Computed properties of Zr8Fe3Ni (P422)

Zr8Fe3Ni was modelled from Zr2Ge (I4/mcm; itself a constructed crystal) by replacing Ge by Ni, then replacing 75% of the Ni by Fe in an ordered pattern.

Method
The geometry is from r2SCAN (our DFT code, 500 eV cutoff) under symmetry constraints. Values from the hybrid HSE06 (our DFT code), PBEsol (our DFT code) and the machine-learned potential MACE-MPA-0 follow a separate relaxation.

Computing times, on virtual CPUs of a shared AMD EPYC server
Method | k-points | One run
r2SCAN (our DFT code) | 7×5×5 | 89 s on 1 CPU
PBEsol (our DFT code) | 7×5×5 | 63 s on 1 CPU
LAK (VASP) | 7×5×5 | not given
HSE06 (our DFT code) | 7×5×5 | 1.7 min on 8 CPUs
MACE-MPA-0 | n/a | under 1 s on 1 CPU
One run is the wall time to compute the 12-atom cell from scratch, at fixed geometry with those k-points, plus any analysis of its bands, orbitals and charges, which differs between methods.

The properties listed below are for a state with no moment on Fe or Ni. HSE06 tends to make a metal's bands too wide and its moments too large, so a GGA is often nearer to measurement. The density of states is a broadened average over interpolated bands, and can be 20% or more from the value at the Fermi level itself.

Structure
Tetragonal, P422 (No. 89), with a = 6.274 Å, c = 5.681 Å
Fe 1a (0, 0, 0), 1d (1/2, 1/2, 1/2), 1b (0, 0, 1/2)
Ni 1c (1/2, 1/2, 0)
Zr 8p (0.175, 0.318, 0.252)

Properties
Property | r2SCAN | HSE06 | PBEsol | MACE-MPA-0
Formation energy (eV/atom) | −0.045 | 0.153 | −0.212 | −0.184
Volume per atom (Å³) | 18.63 | 18.59 | 17.99 | 18.63
Bulk modulus (GPa) | n/a | n/a | 128 | 114
Density of states within 0.4 eV of E_F (states/eV per atom) | 0.96 | 0.64 | 1.12 | n/a
Shear modulus (GPa) | n/a | n/a | 32 | 21
Debye temperature from elasticity (K) | n/a | n/a | 267 | 219

It has no band gap in r2SCAN, and the states at the Fermi level are mainly Zr d and Fe d. It has none in HSE06 either.

Stability
At 0 K, r2SCAN finds no imaginary vibration at the zone centre.